Relaxed structures from a DFT study of these cases:
- pseudomorphic Rh on Zr(0001)
- Rh (Fm-3m)

They can include metastable forms and reference structures, such as a clean host or a free molecule. Learned potentials proposed many of the starting structures, and made any amorphous part.

Whole layers (RhZr8, net moment 1 μB), relaxed in r2SCAN+rVV10 with the first 2 atoms held:
9
Lattice="3.2337 0 0 1.6168 2.8005 0 0 0 40" pbc="T T F"
Zr 0 0 2
Zr 3.234 1.867 4.569
Zr 0 0.001 7.171
Zr 3.234 1.868 9.736
Zr 3.234 0.002 12.31
Zr 3.234 1.87 14.863
Zr 3.233 0.003 17.422
Zr 3.234 1.87 20.12
Rh 3.234 0.003 21.848

Whole layers (RhZr8, net moment 1 μB), relaxed in r2SCAN+rVV10 with the first 2 atoms held:
9
Lattice="3.2337 0 0 1.6168 2.8005 0 0 0 40" pbc="T T F"
Zr 0 0 2
Zr 3.234 1.867 4.569
Zr 0 0 7.17
Zr 3.234 1.867 9.735
Zr 3.233 0 12.313
Zr 3.233 1.867 14.86
Zr 3.233 0.001 17.439
Zr 3.232 1.867 20.117
Rh 1.615 0.934 21.842

Whole layers (RhZr8), relaxed in PBEsol with the first 2 atoms held:
9
Lattice="3.1849 0 0 1.5924 2.7582 0 0 0 39.3964" pbc="T T F"
Zr 0 0 1.97
Zr 3.185 1.839 4.5
Zr 3.18 0.003 7.081
Zr 3.174 1.845 9.652
Zr 3.172 0.008 12.206
Zr 3.171 1.847 14.743
Zr 3.17 0.01 17.322
Zr 3.171 1.848 19.944
Rh 1.579 0.929 21.697

Whole layers (RhZr8), relaxed in rev-vdW-DF2 with the first 2 atoms held:
9
Lattice="3.2066 0 0 1.6033 2.777 0 0 0 39.6648" pbc="T T F"
Zr 0 0 1.983
Zr 3.207 1.851 4.531
Zr 1.608 2.774 7.127
Zr 3.217 1.846 9.715
Zr 1.616 2.77 12.284
Zr 3.22 1.844 14.836
Zr 1.618 2.769 17.432
Zr 3.221 1.843 20.066
Rh 1.618 0.917 21.835

Whole layers (RhZr8, net moment 0.3 μB), relaxed in RPBE with the first 2 atoms held:
9
Lattice="3.2599 0 0 1.63 2.8232 0 0 0 40.324" pbc="T T F"
Zr 0 0 2.016
Zr 3.26 1.882 4.606
Zr 3.258 0.001 7.238
Zr 3.257 1.883 9.845
Zr 3.256 0.002 12.453
Zr 3.255 1.884 15.037
Zr 3.255 0.002 17.654
Zr 3.255 1.884 20.351
Rh 1.625 0.943 22.117

Whole layers (Rh2Zr8, net moment 1 μB), relaxed in r2SCAN+rVV10 with the first 2 atoms held:
10
Lattice="3.2337 0 0 1.6168 2.8005 0 0 0 40" pbc="T T F"
Zr 0 0 2
Zr 3.234 1.867 4.569
Zr 3.23 0.002 7.171
Zr 3.227 1.87 9.741
Zr 3.225 0.004 12.304
Zr 3.223 1.871 14.872
Zr 3.222 0.005 17.437
Zr 3.222 1.872 20.044
Rh 1.604 0.938 21.907
Rh 3.221 1.872 23.742

Whole layers (Rh2Zr8, net moment 0.6 μB), relaxed in r2SCAN+rVV10 with the first 2 atoms held:
10
Lattice="3.2337 0 0 1.6168 2.8005 0 0 0 40" pbc="T T F"
Zr 0 0 2
Zr 3.234 1.867 4.569
Zr 4.849 2.8 7.171
Zr 3.23 1.865 9.741
Zr 4.846 2.798 12.305
Zr 3.228 1.864 14.874
Zr 4.844 2.797 17.424
Zr 3.227 1.864 20.065
Rh 1.61 0.93 21.838
Rh 4.843 2.797 23.746

Whole layers (Rh2Zr8, net moment 1.6 μB), relaxed in PBEsol with the first 2 atoms held:
10
Lattice="3.1849 0 0 1.5924 2.7582 0 0 0 39.3964" pbc="T T F"
Zr 0 0 1.97
Zr 3.185 1.839 4.5
Zr 1.593 2.758 7.085
Zr 3.185 1.838 9.657
Zr 1.594 2.757 12.205
Zr 3.187 1.837 14.763
Zr 1.595 2.756 17.321
Zr 3.189 1.836 19.879
Rh 1.596 0.917 21.757
Rh 3.189 1.836 23.615

Whole layers (Rh2Zr8, net moment 1.6 μB), relaxed in rev-vdW-DF2 with the first 2 atoms held:
10
Lattice="3.2066 0 0 1.6033 2.777 0 0 0 39.6648" pbc="T T F"
Zr 0 0 1.983
Zr 3.207 1.851 4.531
Zr 3.203 0.002 7.129
Zr 3.2 1.854 9.716
Zr 3.201 0.002 12.278
Zr 3.202 1.853 14.85
Zr 3.204 0.001 17.425
Zr 3.208 1.85 19.994
Rh 1.606 0.924 21.885
Rh 3.21 1.849 23.772

Whole layers (Rh2Zr8, net moment 1.4 μB), relaxed in RPBE with the first 2 atoms held:
10
Lattice="3.2599 0 0 1.63 2.8232 0 0 0 40.324" pbc="T T F"
Zr 0 0 2.016
Zr 3.26 1.882 4.606
Zr 1.631 2.822 7.238
Zr 3.263 1.881 9.848
Zr 1.634 2.821 12.445
Zr 3.264 1.88 15.048
Zr 1.634 2.821 17.652
Zr 3.263 1.881 20.274
Rh 1.633 0.94 22.168
Rh 3.263 1.881 24.072

Whole layers (Rh3Zr8, net moment 2.3 μB), relaxed in r2SCAN+rVV10 with the first 2 atoms held:
11
Lattice="3.2337 0 0 1.6168 2.8005 0 0 0 40" pbc="T T F"
Zr 0 0 2
Zr 3.234 1.867 4.569
Zr 1.616 2.798 7.169
Zr 3.232 1.863 9.738
Zr 1.614 2.794 12.306
Zr 3.231 1.859 14.866
Zr 1.613 2.79 17.44
Zr 3.23 1.856 20.061
Rh 1.612 0.922 21.864
Rh 3.229 1.855 23.833
Rh 1.611 2.789 25.568

Whole layers (Rh3Zr8, net moment 1.8 μB), relaxed in r2SCAN+rVV10 with the first 2 atoms held:
11
Lattice="3.2337 0 0 1.6168 2.8005 0 0 0 40" pbc="T T F"
Zr 0 0 2
Zr 3.234 1.867 4.569
Zr 3.232 0.001 7.171
Zr 3.23 1.87 9.74
Zr 3.229 0.004 12.307
Zr 3.229 1.872 14.87
Zr 3.228 0.005 17.438
Zr 3.229 1.872 20.062
Rh 1.612 0.938 21.877
Rh 3.229 1.872 23.776
Rh 1.612 0.938 25.516

Whole layers (Rh3Zr8, net moment 1.6 μB), relaxed in PBEsol with the first 2 atoms held:
11
Lattice="3.1849 0 0 1.5924 2.7582 0 0 0 39.3964" pbc="T T F"
Zr 0 0 1.97
Zr 3.185 1.839 4.5
Zr 3.184 0.001 7.083
Zr 3.182 1.841 9.655
Zr 3.182 0.002 12.202
Zr 3.182 1.841 14.754
Zr 3.182 0.003 17.317
Zr 3.181 1.843 19.892
Rh 1.589 0.923 21.752
Rh 3.181 1.842 23.645
Rh 1.589 0.923 25.37

Whole layers (Rh3Zr8, net moment 1.6 μB), relaxed in rev-vdW-DF2 with the first 2 atoms held:
11
Lattice="3.2066 0 0 1.6033 2.777 0 0 0 39.6648" pbc="T T F"
Zr 0 0 1.983
Zr 3.207 1.851 4.531
Zr 3.206 0 7.128
Zr 3.206 1.852 9.714
Zr 3.206 0.001 12.277
Zr 3.205 1.852 14.843
Zr 3.205 0.001 17.423
Zr 3.205 1.853 20.013
Rh 1.601 0.927 21.882
Rh 3.205 1.853 23.802
Rh 1.601 0.927 25.546

Whole layers (Rh3Zr8, net moment 1.4 μB), relaxed in RPBE with the first 2 atoms held:
11
Lattice="3.2599 0 0 1.63 2.8232 0 0 0 40.324" pbc="T T F"
Zr 0 0 2.016
Zr 3.26 1.882 4.606
Zr 0.001 0.001 7.238
Zr 3.262 1.884 9.847
Zr 0.003 0.002 12.446
Zr 3.264 1.885 15.043
Zr 0.004 0.003 17.65
Zr 3.265 1.885 20.293
Rh 1.635 0.944 22.163
Rh 3.265 1.885 24.108
Rh 1.635 0.944 25.861

Whole layers (RhZr8, net moment 1.1 μB), relaxed in r2SCAN+rVV10 with the first 2 atoms held:
9
Lattice="3.2337 0 0 1.6168 2.8005 0 0 0 40" pbc="T T F"
Zr 0 0 2
Zr 3.234 1.867 4.569
Zr 1.617 2.8 7.171
Zr 3.234 1.867 9.744
Zr 1.618 2.8 12.301
Zr 3.235 1.866 14.894
Zr 1.618 2.799 17.454
Rh 3.235 1.866 19.553
Zr 1.618 2.799 21.332

Whole layers (RhZr8, net moment 1.4 μB), relaxed in r2SCAN+rVV10 with the first 2 atoms held:
9
Lattice="3.2337 0 0 1.6168 2.8005 0 0 0 40" pbc="T T F"
Zr 0 0 2
Zr 3.234 1.867 4.569
Zr 0 0 7.174
Zr 3.234 1.867 9.746
Zr 0 0.001 12.302
Zr 3.233 1.868 14.912
Zr 3.234 0.001 17.44
Rh 3.235 1.867 19.529
Zr 1.618 0.934 21.421

Whole layers (RhZr8), relaxed in PBEsol with the first 2 atoms held:
9
Lattice="3.1849 0 0 1.5924 2.7582 0 0 0 39.3964" pbc="T T F"
Zr 0 0 1.97
Zr 3.185 1.839 4.5
Zr 3.184 0 7.083
Zr 3.183 1.839 9.655
Zr 3.183 0.001 12.202
Zr 3.183 1.839 14.775
Zr 3.183 0.001 17.333
Rh 3.183 1.839 19.448
Zr 3.183 0.001 21.246

Whole layers (RhZr8), relaxed in rev-vdW-DF2 with the first 2 atoms held:
9
Lattice="3.2066 0 0 1.6033 2.777 0 0 0 39.6648" pbc="T T F"
Zr 0 0 1.983
Zr 3.207 1.851 4.531
Zr 1.606 2.776 7.13
Zr 3.211 1.849 9.716
Zr 1.609 2.774 12.279
Zr 3.214 1.848 14.87
Zr 1.612 2.773 17.438
Rh 3.215 1.847 19.568
Zr 1.612 2.772 21.38

Whole layers (RhZr8, net moment 0.2 μB), relaxed in RPBE with the first 2 atoms held:
9
Lattice="3.2599 0 0 1.63 2.8232 0 0 0 40.324" pbc="T T F"
Zr 0 0 2.016
Zr 3.26 1.882 4.606
Zr 0 0 7.239
Zr 3.26 1.882 9.85
Zr 0 0 12.441
Zr 3.26 1.882 15.068
Zr 0 0 17.658
Rh 3.26 1.882 19.819
Zr 0 0 21.621
